Relaxed structures from a DFT study of Si on N's site at the coherent twin boundary through the cations on (111) in TiN (Fm-3m)

They can include metastable forms and reference structures, such as a clean host or a free molecule. Learned potentials proposed many of the starting structures, and made any amorphous part.

A guest at one site (N125SiTi126), relaxed in r2SCAN:
252
Lattice="8.9782 0 0 -4.4891 7.7754 0 0 0 34.3876" pbc="T T T"
Ti 4.489 0.864 1.162
Ti 0 3.465 1.166
Ti 2.993 3.456 1.162
Ti 5.985 3.456 1.162
Ti -1.489 6.043 1.166
Ti 1.489 6.043 1.166
Ti 1.603 0.926 1.261
Ti 7.375 0.926 1.261
Ti 4.489 5.924 1.261
N 0 1.747 2.415
N 3.03 1.749 2.432
N 5.948 1.749 2.432
N -1.496 4.32 2.389
N 1.496 4.32 2.389
N 4.489 4.277 2.432
N -2.976 6.902 2.415
N 0 6.911 2.389
N 2.976 6.902 2.415
Ti 0 0 3.615
Ti -1.492 2.602 3.621
Ti 1.492 2.602 3.621
Ti 4.489 2.592 3.626
Ti -2.982 5.182 3.621
Ti 0 5.184 3.607
Ti 2.982 5.182 3.621
Ti -1.489 7.767 3.621
Ti 1.489 7.767 3.621
N 1.497 0.864 4.851
N 4.489 0.86 4.864
N 7.481 0.864 4.851
N 0 3.459 4.854
N 2.989 3.458 4.864
N 5.989 3.458 4.864
N -1.493 6.046 4.854
N 1.493 6.046 4.854
N 4.489 6.047 4.851
Ti 0 1.727 6.07
Ti 2.991 1.727 6.076
Ti 5.988 1.727 6.076
Ti -1.494 4.321 6.073
Ti 1.494 4.321 6.073
Ti 4.489 4.322 6.076
Ti -2.993 6.912 6.07
Ti 0 6.908 6.073
Ti 2.993 6.912 6.07
N 0 0 7.255
N -1.495 2.592 7.258
N 1.495 2.592 7.258
N 4.489 2.592 7.258
N -2.992 5.185 7.258
N 0 5.184 7.259
N 2.992 5.185 7.258
N -1.497 7.774 7.258
N 1.497 7.774 7.258
Ti 1.496 0.864 8.548
Ti 4.489 0.864 8.548
Ti 7.482 0.864 8.548
Ti 0 3.455 8.548
Ti 2.993 3.456 8.548
Ti 5.985 3.456 8.548
Ti -1.497 6.048 8.548
Ti 1.497 6.048 8.548
Ti 4.489 6.048 8.548
N 0 0 9.838
N 2.993 0 9.839
N 5.985 0 9.839
N -1.496 2.592 9.839
N 1.496 2.592 9.839
N 4.489 2.592 9.84
N -2.993 5.183 9.839
N 0 5.184 9.84
N 2.993 5.183 9.839
Ti 0 1.728 11.025
Ti 2.992 1.728 11.025
Ti 5.986 1.728 11.025
Ti -1.496 4.32 11.025
Ti 1.496 4.32 11.025
Ti 4.489 4.32 11.025
Ti -2.993 6.912 11.025
Ti 0 6.911 11.025
Ti 2.993 6.912 11.025
N 1.497 0.864 12.241
N 4.489 0.864 12.241
N 7.482 0.864 12.241
N 0 3.456 12.241
N 2.993 3.456 12.241
N 5.985 3.456 12.241
N -1.496 6.047 12.241
N 1.496 6.047 12.241
N 4.489 6.047 12.241
Ti 0 0 13.476
Ti 2.993 0 13.476
Ti 5.986 0 13.476
Ti -1.496 2.592 13.476
Ti 1.496 2.592 13.476
Ti 4.489 2.592 13.476
Ti -2.993 5.184 13.476
Ti 0 5.184 13.476
Ti 2.993 5.184 13.476
N 0 1.728 14.687
N 2.993 1.728 14.687
N 5.986 1.728 14.687
N -1.496 4.32 14.687
N 1.496 4.32 14.687
N 4.489 4.32 14.687
N -2.993 6.911 14.687
N 0 6.911 14.687
N 2.993 6.911 14.687
Ti 1.496 0.864 15.9
Ti 4.489 0.864 15.9
Ti 7.482 0.864 15.9
Ti 0 3.456 15.9
Ti 2.993 3.456 15.9
Ti 5.986 3.456 15.9
Ti -1.496 6.047 15.9
Ti 1.496 6.047 15.9
Ti 4.489 6.048 15.9
N 0 0 17.121
N 2.993 0 17.121
N 5.986 0 17.121
N -1.496 2.592 17.121
N 1.496 2.592 17.121
N 4.489 2.592 17.121
N -2.993 5.184 17.121
N 0 5.184 17.121
N 2.993 5.184 17.121
Ti 0 1.728 18.343
Ti 2.993 1.728 18.343
Ti 5.985 1.728 18.343
Ti -1.496 4.32 18.342
Ti 1.496 4.32 18.342
Ti 4.489 4.319 18.343
Ti -2.993 6.912 18.343
Ti 0 6.911 18.342
Ti 2.993 6.912 18.343
N 1.496 0.864 19.555
N 4.489 0.864 19.555
N 7.482 0.864 19.555
N 0 3.456 19.555
N 2.993 3.456 19.555
N 5.985 3.456 19.555
N -1.496 6.048 19.555
N 1.496 6.048 19.555
N 4.489 6.048 19.555
Ti 0 0 20.766
Ti 2.993 0 20.766
Ti 5.986 0 20.766
Ti -1.496 2.592 20.766
Ti 1.496 2.592 20.766
Ti 4.489 2.592 20.766
Ti -2.993 5.184 20.766
Ti 0 5.184 20.766
Ti 2.993 5.184 20.766
N 0 1.728 22.001
N 2.993 1.728 22.001
N 5.985 1.728 22.001
N -1.496 4.32 22.001
N 1.496 4.32 22.001
N 4.489 4.319 22.001
N -2.993 6.911 22.001
N 0 6.911 22.001
N 2.993 6.911 22.001
Ti 1.496 0.864 23.217
Ti 4.489 0.864 23.217
Ti 7.482 0.864 23.217
Ti 0 3.455 23.217
Ti 2.993 3.456 23.217
Ti 5.985 3.456 23.217
Ti -1.497 6.048 23.217
Ti 1.497 6.048 23.217
Ti 4.489 6.048 23.217
N 0 0 24.404
N 2.993 0 24.403
N 5.985 0 24.403
N -1.496 2.592 24.403
N 1.496 2.592 24.403
N 4.489 2.592 24.403
N -2.993 5.184 24.403
N 0 5.184 24.403
N 2.993 5.184 24.403
Ti 0 1.728 25.694
Ti 2.992 1.728 25.695
Ti 5.986 1.728 25.695
Ti -1.496 4.32 25.694
Ti 1.496 4.32 25.694
Ti 4.489 4.32 25.695
Ti -2.993 6.912 25.694
Ti 0 6.911 25.694
Ti 2.993 6.912 25.694
N 0 0 26.987
N 2.992 0.001 26.985
N 5.986 0.001 26.985
N 1.497 2.591 26.985
N 4.489 2.592 26.983
N 7.481 2.591 26.985
N 0 5.184 26.984
N 2.994 5.184 26.985
N 5.984 5.184 26.985
Ti 1.496 0.864 28.172
Ti 4.489 0.867 28.169
Ti 7.482 0.864 28.172
Ti 0 3.453 28.166
Ti 2.995 3.454 28.169
Ti 5.983 3.454 28.169
Ti -1.498 6.049 28.166
Ti 1.498 6.049 28.166
Ti 4.489 6.048 28.172
N 0 1.729 29.391
N 2.996 1.73 29.388
N 5.982 1.73 29.388
N -1.5 4.318 29.378
N 1.5 4.318 29.378
N 4.489 4.316 29.388
N -2.992 6.911 29.391
N 0 6.915 29.378
N 2.992 6.911 29.391
Ti 0 0 30.627
Ti 3 0.009 30.622
Ti 5.978 0.009 30.622
Ti 1.507 2.594 30.622
Ti 4.489 2.592 30.635
Ti 7.471 2.594 30.622
Ti 0 5.184 30.616
Ti 2.997 5.173 30.622
Ti 5.982 5.173 30.622
N 1.513 0.874 31.827
N 7.465 0.874 31.827
N 0 3.498 31.811
N -1.459 6.026 31.811
N 1.459 6.026 31.811
N 4.489 6.028 31.827
N 4.489 0.865 31.853
N 2.993 3.455 31.853
N 5.985 3.455 31.853
Ti 0 1.851 32.982
Ti -2.886 6.85 32.982
Ti 2.886 6.85 32.982
Ti 3.001 1.732 33.077
Ti 5.978 1.732 33.077
Ti -1.496 4.32 33.081
Ti 1.496 4.32 33.081
Ti 4.489 4.311 33.077
Ti 0 6.911 33.081
Si 0 0 34.315
N 3.021 0 34.315
N 5.958 0 34.315
N -1.51 2.616 34.315
N 1.51 2.616 34.315
N 4.489 2.592 34.318
N -2.979 5.159 34.315
N 0 5.184 34.312
N 2.979 5.159 34.315
